Relaxed crystal structures

TaMo2C2 (R-3m), relaxed in r2SCAN:
{"group": "R-3m", "cell": {"a": 3.057, "c": 22.142}, "sites": [["Ta", "3a", 0, 0, 0], ["Mo", "6c", 0, 0, 0.2201], ["C", "6c", 0, 0, 0.3934]]}

Ta3Mo2C4 (P-3m1), no spin, relaxed in r2SCAN:
{"group": "P-3m1", "cell": {"a": 3.113, "c": 12.458}, "sites": [["Ta", "1a", 0, 0, 0], ["Ta", "2d", "1/3", "2/3", 0.211], ["Mo", "2d", "2/3", "1/3", 0.404], ["C", "2d", "2/3", "1/3", 0.1057], ["C", "2c", 0, 0, 0.3163]]}

Ta4C3 (R-3m), relaxed in PBE:
{"group": "R-3m", "cell": {"a": 3.145, "c": 30.4}, "sites": [["Ta", "6c", 0, 0, 0.1259], ["Ta", "6c", 0, 0, 0.2895], ["C", "3a", 0, 0, 0], ["C", "6c", 0, 0, 0.4196]]}

Ta3W2C4 (P-3m1), relaxed in r2SCAN:
{"group": "P-3m1", "cell": {"a": 3.109, "c": 12.459}, "sites": [["Ta", "1a", 0, 0, 0], ["Ta", "2d", "1/3", "2/3", 0.2105], ["W", "2d", "2/3", "1/3", 0.4065], ["C", "2d", "2/3", "1/3", 0.106], ["C", "2c", 0, 0, 0.3168]]}

Ta4W3C4 (I4/mmm), relaxed in PBE:
{"group": "I4/mmm", "cell": {"a": 3.174, "c": 27.673}, "sites": [["W", "2a", 0, 0, 0], ["W", "4e", 0, 0, 0.4439], ["Ta", "4e", 0, 0, 0.1288], ["Ta", "4e", 0, 0, 0.2916], ["C", "4e", 0, 0, 0.3689], ["C", "4e", 0, 0, 0.2096]]}

Ta2WC2 (I4/mmm), relaxed in r2SCAN:
{"group": "I4/mmm", "cell": {"a": 3.143, "c": 12.493}, "sites": [["W", "2a", 0, 0, 0], ["Ta", "4e", 0, 0, 0.3393], ["C", "4e", 0, 0, 0.1678]]}

Ta3Re2C3 (I4/mmm), relaxed in PBE:
{"group": "I4/mmm", "cell": {"a": 3.126, "c": 20.014}, "sites": [["Ta", "2a", 0, 0, 0], ["C", "2b", 0, 0, 0.5], ["Ta", "4e", 0, 0, 0.387], ["C", "4e", 0, 0, 0.1087], ["Re", "4e", 0, 0, 0.2113]]}

Ta3Os2C3 (I4/mmm), no spin, relaxed in r2SCAN:
{"group": "I4/mmm", "cell": {"a": 3.102, "c": 19.972}, "sites": [["Ta", "2a", 0, 0, 0], ["C", "2b", 0, 0, 0.5], ["Ta", "4e", 0, 0, 0.3862], ["C", "4e", 0, 0, 0.1078], ["Os", "4e", 0, 0, 0.2083]]}

TaVW4C3 (Cm), relaxed in r2SCAN:
{"group": "Cm", "cell": {"a": 5.198, "b": 9.023, "c": 4.757, "beta": 90.08}, "sites": [["Ta", "2a", 0.335, 0, 0.25], ["V", "2a", 0.6698, 0, 0.7461], ["W", "4b", 0.8319, 0.1677, 0.2438], ["W", "4b", 0.1704, 0.1693, 0.7568], ["C", "2a", 0.9903, 0, 0.9882], ["C", "4b", 0.0063, 0.3331, 0.509]]}

Ta3W2C4 (R-3m), no spin, relaxed in r2SCAN:
{"group": "R-3m", "cell": {"a": 3.089, "c": 37.713}, "sites": [["Ta", "3a", 0, 0, 0], ["Ta", "6c", 0, 0, 0.4029], ["W", "6c", 0, 0, 0.1975], ["C", "6c", 0, 0, 0.2979], ["C", "6c", 0, 0, 0.1049]]}

Ta3WMoC4 (R3m), relaxed in r2SCAN:
{"group": "R3m", "cell": {"a": 3.094, "c": 37.631}, "sites": [["Ta", "3a", 0, 0, 0], ["Ta", "3a", 0, 0, 0.4035], ["Ta", "3a", 0, 0, 0.5972], ["W", "3a", 0, 0, 0.1975], ["Mo", "3a", 0, 0, 0.8021], ["C", "3a", 0, 0, 0.2981], ["C", "3a", 0, 0, 0.7023], ["C", "3a", 0, 0, 0.1051], ["C", "3a", 0, 0, 0.8951]]}

Ta2WMoC3 (R3m), no spin, relaxed in r2SCAN:
{"group": "R3m", "cell": {"a": 3.101, "c": 29.531}, "sites": [["Ta", "3a", 0, 0, 0.3775], ["Ta", "3a", 0, 0, 0.6199], ["W", "3a", 0, 0, 0.1258], ["Mo", "3a", 0, 0, 0.8723], ["C", "3a", 0, 0, -0.0012], ["C", "3a", 0, 0, 0.7545], ["C", "3a", 0, 0, 0.243]]}

Ta3WMoC4 (R3m), relaxed in PBE:
{"group": "R3m", "cell": {"a": 3.093, "c": 38.013}, "sites": [["Ta", "3a", 0, 0, 0], ["Ta", "3a", 0, 0, 0.7367], ["Ta", "3a", 0, 0, 0.5964], ["W", "3a", 0, 0, 0.4693], ["Mo", "3a", 0, 0, 0.1981], ["C", "3a", 0, 0, 0.3695], ["C", "3a", 0, 0, 0.2972], ["C", "3a", 0, 0, 0.1051], ["C", "3a", 0, 0, 0.8949]]}

Ta3WMoC4 (R3m), no spin, relaxed in r2SCAN:
{"group": "R3m", "cell": {"a": 3.082, "c": 37.903}, "sites": [["Ta", "3a", 0, 0, 0], ["Ta", "3a", 0, 0, 0.7367], ["Ta", "3a", 0, 0, 0.5964], ["W", "3a", 0, 0, 0.4693], ["Mo", "3a", 0, 0, 0.198], ["C", "3a", 0, 0, 0.3697], ["C", "3a", 0, 0, 0.297], ["C", "3a", 0, 0, 0.105], ["C", "3a", 0, 0, 0.895]]}

Ta2WMoC3 (P3m1), relaxed in PBE:
{"group": "P3m1", "cell": {"a": 3.074, "c": 10.098}, "sites": [["Ta", "1a", 0, 0, 0], ["C", "1b", "1/3", "2/3", 0.1382], ["W", "1c", "2/3", "1/3", 0.2552], ["Mo", "1b", "1/3", "2/3", 0.4893], ["C", "1a", 0, 0, 0.6018], ["Ta", "1c", "2/3", "1/3", 0.7332], ["C", "1b", "1/3", "2/3", 0.8632]]}

Ta3Mo2C4 (R-3m), relaxed in r2SCAN:
{"group": "R-3m", "cell": {"a": 3.099, "c": 37.531}, "sites": [["Ta", "3a", 0, 0, 0], ["Ta", "6c", 0, 0, 0.4034], ["Mo", "6c", 0, 0, 0.1979], ["C", "6c", 0, 0, 0.2979], ["C", "6c", 0, 0, 0.1052]]}
